Relaxed point defects in ZrPd5Ga2 (I4/mmm)

Each is one defect in a periodic cell, named by the atoms that it adds and removes. Nearby atoms may have rearranged, and its site needn't be the most stable one. Unless it was free, the lattice is the bulk crystal's, which may come from another functional.

One interstitial H atom (Ga4HPd10Zr2), relaxed in r2SCAN with the lattice free:
17
Lattice="-4.1446 4.1168 0 -6.2169 6.1751 -7.2218 -16.5832 8.2286 -14.4435" pbc="T T T"
Pd -18.68 12.328 -16.406
Pd -20.752 14.387 -16.414
Pd -14.542 10.261 -14.405
Zr -20.655 12.328 -14.405
Zr -16.705 12.328 -14.405
Pd -14.535 8.212 -12.404
Pd -16.608 10.27 -12.397
Ga -14.524 10.274 -10.857
Ga -12.452 8.215 -10.732
Pd -10.388 8.214 -9.169
Pd -12.461 10.272 -9.173
H -8.316 6.156 -7.183
Pd -8.307 8.225 -7.183
Pd -6.244 4.097 -5.198
Pd -8.316 6.156 -5.193
Ga -4.181 4.096 -3.635
Ga -6.253 6.154 -3.51
